Relaxed structures from a DFT study of OH adsorbed on Rh(111) precovered with 6.0 Cl per nm²

They can include metastable forms and reference structures, such as a clean host or a free molecule. Learned potentials proposed many of the starting structures, and made any amorphous part.

A slab (Cl6HORh64), relaxed in rev-vdW-DF2 with the first 32 atoms held:
72
Lattice="10.7803 0 0 -5.3901 9.336 0 0 0 22.5" pbc="T T F"
Rh 0 1.556 6
Rh 2.695 1.556 6
Rh 5.39 1.556 6
Rh 8.085 1.556 6
Rh -1.347 3.89 6
Rh 1.347 3.89 6
Rh 4.043 3.89 6
Rh 6.738 3.89 6
Rh -2.695 6.224 6
Rh 0 6.224 6
Rh 2.695 6.224 6
Rh 5.39 6.224 6
Rh -4.043 8.558 6
Rh -1.348 8.558 6
Rh 1.348 8.558 6
Rh 4.043 8.558 6
Rh 1.347 0.778 8.2
Rh 4.043 0.778 8.2
Rh 6.738 0.778 8.2
Rh 9.433 0.778 8.2
Rh 0 3.112 8.2
Rh 2.695 3.112 8.2
Rh 5.39 3.112 8.2
Rh 8.085 3.112 8.2
Rh -1.347 5.446 8.2
Rh 1.347 5.446 8.2
Rh 4.043 5.446 8.2
Rh 6.738 5.446 8.2
Rh -2.695 7.78 8.2
Rh 0 7.78 8.2
Rh 2.695 7.78 8.2
Rh 5.39 7.78 8.2
Rh 8.108 -0.001 10.412
Rh -1.349 2.338 10.355
Rh 1.358 2.325 10.365
Rh 4.039 2.339 10.363
Rh 6.723 2.317 10.367
Rh -2.695 4.67 10.356
Rh -0.013 4.664 10.385
Rh 2.677 4.671 10.378
Rh 5.397 4.664 10.365
Rh -1.352 7.016 10.372
Rh 1.352 6.985 10.403
Rh 4.04 7.007 10.368
Rh 6.73 6.989 10.397
Rh -2.715 9.322 10.378
Rh 0.012 9.323 10.37
Rh 5.369 9.334 10.402
Rh 0.02 1.596 12.532
Rh 2.697 1.564 12.517
Rh 5.391 1.566 12.527
Rh 8.064 1.561 12.534
Rh -1.36 3.904 12.506
Rh 4.044 3.876 12.525
Rh 6.719 3.895 12.527
Rh 2.658 6.205 12.543
Rh 5.418 6.197 12.525
Rh -1.356 8.553 12.523
Rh 1.361 8.553 12.54
Rh 1.347 3.88 12.564
Rh -2.694 6.247 12.568
Rh -0.005 6.238 12.576
Rh -4.063 8.558 12.556
Rh 4.07 8.623 12.733
O 5.6 8.456 14.267
Cl 4.072 0.834 14.42
Cl 7.913 3.075 14.425
Cl 4.074 5.365 14.404
Cl -1.332 6.278 14.549
Cl 0.672 2.731 14.571
Cl 2.388 8.545 14.632
H -5.137 9.311 14.746

A slab (Cl6HORh64), relaxed in rev-vdW-DF2 with the first 32 atoms held:
72
Lattice="10.7803 0 0 -5.3901 9.336 0 0 0 22.5" pbc="T T F"
Rh 0 1.556 6
Rh 2.695 1.556 6
Rh 5.39 1.556 6
Rh 8.085 1.556 6
Rh -1.347 3.89 6
Rh 1.347 3.89 6
Rh 4.043 3.89 6
Rh 6.738 3.89 6
Rh -2.695 6.224 6
Rh 0 6.224 6
Rh 2.695 6.224 6
Rh 5.39 6.224 6
Rh -4.043 8.558 6
Rh -1.348 8.558 6
Rh 1.348 8.558 6
Rh 4.043 8.558 6
Rh 1.347 0.778 8.2
Rh 4.043 0.778 8.2
Rh 6.738 0.778 8.2
Rh 9.433 0.778 8.2
Rh 0 3.112 8.2
Rh 2.695 3.112 8.2
Rh 5.39 3.112 8.2
Rh 8.085 3.112 8.2
Rh -1.347 5.446 8.2
Rh 1.347 5.446 8.2
Rh 4.043 5.446 8.2
Rh 6.738 5.446 8.2
Rh -2.695 7.78 8.2
Rh 0 7.78 8.2
Rh 2.695 7.78 8.2
Rh 5.39 7.78 8.2
Rh 2.7 0.011 10.366
Rh 8.081 0.016 10.384
Rh -1.341 2.328 10.362
Rh 1.359 2.34 10.422
Rh 6.728 2.322 10.371
Rh 4.036 2.356 10.385
Rh -2.699 4.676 10.368
Rh -0.014 4.651 10.37
Rh 2.689 4.691 10.401
Rh 5.393 4.667 10.367
Rh -1.341 7.003 10.368
Rh 1.345 7.004 10.355
Rh 4.036 7.014 10.376
Rh 6.726 7 10.372
Rh -5.375 9.331 10.368
Rh -0.003 9.324 10.411
Rh 8.053 1.544 12.53
Rh -1.353 3.88 12.525
Rh 4.045 3.925 12.55
Rh 6.726 3.895 12.519
Rh -2.702 6.205 12.523
Rh -0.028 6.187 12.541
Rh 5.39 6.215 12.547
Rh 2.662 6.286 12.546
Rh -1.325 8.532 12.534
Rh -4.042 8.55 12.531
Rh 4.088 8.587 12.529
Rh 0.039 1.535 12.562
Rh 5.387 1.545 12.565
Rh 2.708 1.603 12.578
Rh 1.322 3.884 12.579
Rh 1.338 8.543 12.582
O 2.17 7.564 14.194
Cl 7.977 3.104 14.416
Cl -2.703 7.643 14.423
Cl 10.219 0.352 14.546
Cl 4.605 5.184 14.541
Cl 4.082 1.498 14.553
Cl 0.478 4.924 14.579
H 1.495 7.071 14.712

A slab (Cl6HORh64), relaxed in rev-vdW-DF2 with the first 32 atoms held:
72
Lattice="10.7803 0 0 -5.3901 9.336 0 0 0 22.5" pbc="T T F"
Rh 0 1.556 6
Rh 2.695 1.556 6
Rh 5.39 1.556 6
Rh 8.085 1.556 6
Rh -1.347 3.89 6
Rh 1.347 3.89 6
Rh 4.043 3.89 6
Rh 6.738 3.89 6
Rh -2.695 6.224 6
Rh 0 6.224 6
Rh 2.695 6.224 6
Rh 5.39 6.224 6
Rh -4.043 8.558 6
Rh -1.348 8.558 6
Rh 1.348 8.558 6
Rh 4.043 8.558 6
Rh 1.347 0.778 8.2
Rh 4.043 0.778 8.2
Rh 6.738 0.778 8.2
Rh 9.433 0.778 8.2
Rh 0 3.112 8.2
Rh 2.695 3.112 8.2
Rh 5.39 3.112 8.2
Rh 8.085 3.112 8.2
Rh -1.347 5.446 8.2
Rh 1.347 5.446 8.2
Rh 4.043 5.446 8.2
Rh 6.738 5.446 8.2
Rh -2.695 7.78 8.2
Rh 0 7.78 8.2
Rh 2.695 7.78 8.2
Rh 5.39 7.78 8.2
Rh 5.394 0 10.366
Rh 8.079 0.005 10.422
Rh 10.767 0.017 10.373
Rh 1.351 2.328 10.366
Rh 4.047 2.348 10.372
Rh 6.739 2.325 10.427
Rh 9.419 2.331 10.371
Rh -2.683 4.66 10.373
Rh -0.008 4.681 10.373
Rh 2.677 4.663 10.367
Rh 5.396 4.665 10.361
Rh -1.359 7.014 10.405
Rh 1.355 7 10.368
Rh 4.041 7.007 10.36
Rh 6.725 6.996 10.387
Rh -2.703 9.324 10.373
Rh 0.001 1.553 12.523
Rh 2.685 1.568 12.52
Rh -1.351 3.905 12.526
Rh 1.352 3.891 12.529
Rh 4.032 3.876 12.531
Rh 2.682 6.217 12.521
Rh 5.384 6.222 12.506
Rh -1.391 8.544 12.536
Rh 8.034 1.534 12.612
Rh 5.393 1.581 12.555
Rh 6.759 3.89 12.564
Rh -2.689 6.219 12.568
Rh 0.007 6.237 12.556
Rh 1.365 8.531 12.562
Rh -4.054 8.567 12.563
Rh 4.051 8.581 12.565
Cl 3.983 0.884 14.415
Cl 0.057 3.154 14.401
Cl 3.917 5.339 14.417
Cl 7.448 5.085 14.546
Cl 5.43 8.577 14.544
O 8.072 1.577 14.557
Cl 0.653 7.379 14.559
H 7.41 0.951 14.916

A slab (Cl6HORh64), relaxed in rev-vdW-DF2 with the first 32 atoms held:
72
Lattice="10.7803 0 0 -5.3901 9.336 0 0 0 22.5" pbc="T T F"
Rh 0 1.556 6
Rh 2.695 1.556 6
Rh 5.39 1.556 6
Rh 8.085 1.556 6
Rh -1.347 3.89 6
Rh 1.347 3.89 6
Rh 4.043 3.89 6
Rh 6.738 3.89 6
Rh -2.695 6.224 6
Rh 0 6.224 6
Rh 2.695 6.224 6
Rh 5.39 6.224 6
Rh -4.043 8.558 6
Rh -1.348 8.558 6
Rh 1.348 8.558 6
Rh 4.043 8.558 6
Rh 1.347 0.778 8.2
Rh 4.043 0.778 8.2
Rh 6.738 0.778 8.2
Rh 9.433 0.778 8.2
Rh 0 3.112 8.2
Rh 2.695 3.112 8.2
Rh 5.39 3.112 8.2
Rh 8.085 3.112 8.2
Rh -1.347 5.446 8.2
Rh 1.347 5.446 8.2
Rh 4.043 5.446 8.2
Rh 6.738 5.446 8.2
Rh -2.695 7.78 8.2
Rh 0 7.78 8.2
Rh 2.695 7.78 8.2
Rh 5.39 7.78 8.2
Rh -0.002 0.004 10.358
Rh 5.388 0.016 10.37
Rh -1.339 2.329 10.384
Rh 1.34 2.336 10.358
Rh 6.748 2.336 10.376
Rh 4.032 2.355 10.406
Rh -0.014 4.684 10.369
Rh 2.686 4.654 10.366
Rh 5.391 4.671 10.364
Rh 8.078 4.654 10.409
Rh -1.366 6.997 10.366
Rh 1.364 6.991 10.38
Rh 4.058 7.008 10.396
Rh 6.712 6.998 10.409
Rh -2.682 9.33 10.367
Rh 2.681 9.328 10.369
Rh 0.002 1.56 12.506
Rh 2.712 1.567 12.543
Rh 5.384 1.566 12.547
Rh 3.986 3.874 12.534
Rh -0.015 6.226 12.519
Rh 2.664 6.233 12.521
Rh -4.032 8.56 12.528
Rh -1.351 8.576 12.524
Rh 1.346 8.561 12.523
Rh 8.089 1.54 12.553
Rh 6.771 3.846 12.559
Rh -1.348 3.902 12.571
Rh 1.317 3.912 12.564
Rh -2.701 6.224 12.553
Rh 5.414 6.274 12.639
Rh 4.01 8.57 12.564
O 3.91 5.444 13.996
Cl 1.513 0.737 14.425
Cl -0.053 7.831 14.422
Cl 5.831 2.772 14.546
Cl 8.766 0.387 14.555
Cl -0.024 3.946 14.557
Cl 7.001 6.279 14.635
H 3.921 5.434 14.972

A slab (Cl6HORh64), relaxed in rev-vdW-DF2 with the first 32 atoms held:
72
Lattice="10.7803 0 0 -5.3901 9.336 0 0 0 22.5" pbc="T T F"
Rh 0 1.556 6
Rh 2.695 1.556 6
Rh 5.39 1.556 6
Rh 8.085 1.556 6
Rh -1.347 3.89 6
Rh 1.347 3.89 6
Rh 4.043 3.89 6
Rh 6.738 3.89 6
Rh -2.695 6.224 6
Rh 0 6.224 6
Rh 2.695 6.224 6
Rh 5.39 6.224 6
Rh -4.043 8.558 6
Rh -1.348 8.558 6
Rh 1.348 8.558 6
Rh 4.043 8.558 6
Rh 1.347 0.778 8.2
Rh 4.043 0.778 8.2
Rh 6.738 0.778 8.2
Rh 9.433 0.778 8.2
Rh 0 3.112 8.2
Rh 2.695 3.112 8.2
Rh 5.39 3.112 8.2
Rh 8.085 3.112 8.2
Rh -1.347 5.446 8.2
Rh 1.347 5.446 8.2
Rh 4.043 5.446 8.2
Rh 6.738 5.446 8.2
Rh -2.695 7.78 8.2
Rh 0 7.78 8.2
Rh 2.695 7.78 8.2
Rh 5.39 7.78 8.2
Rh -0.006 0.015 10.37
Rh 5.39 0.004 10.372
Rh 1.358 2.326 10.365
Rh 4.046 2.341 10.375
Rh 6.729 2.326 10.417
Rh 9.416 2.327 10.368
Rh -2.688 4.656 10.371
Rh -0.006 4.677 10.369
Rh 2.679 4.661 10.369
Rh 5.393 4.663 10.358
Rh -1.366 7.005 10.379
Rh 1.355 7.002 10.374
Rh 4.043 7.004 10.354
Rh 6.725 6.997 10.384
Rh -2.702 9.316 10.412
Rh 2.692 9.326 10.416
Rh 0.01 1.569 12.509
Rh -1.352 3.895 12.523
Rh 1.353 3.902 12.527
Rh 4.031 3.885 12.528
Rh -0.001 6.21 12.528
Rh 2.677 6.229 12.533
Rh 5.385 6.219 12.496
Rh -1.399 8.53 12.544
Rh 8.064 1.534 12.58
Rh 2.708 1.554 12.553
Rh 5.379 1.586 12.575
Rh 6.763 3.886 12.562
Rh -2.704 6.213 12.562
Rh -4.075 8.581 12.605
Rh 1.381 8.551 12.555
Rh 4.066 8.58 12.574
O 5.38 8.443 14.219
Cl 0.089 3.111 14.413
Cl 3.927 5.46 14.405
Cl -0.001 7.678 14.411
Cl 7.461 5.068 14.545
Cl 3.985 1.595 14.552
H 5.323 9.275 14.737
Cl 7.929 1.213 14.846
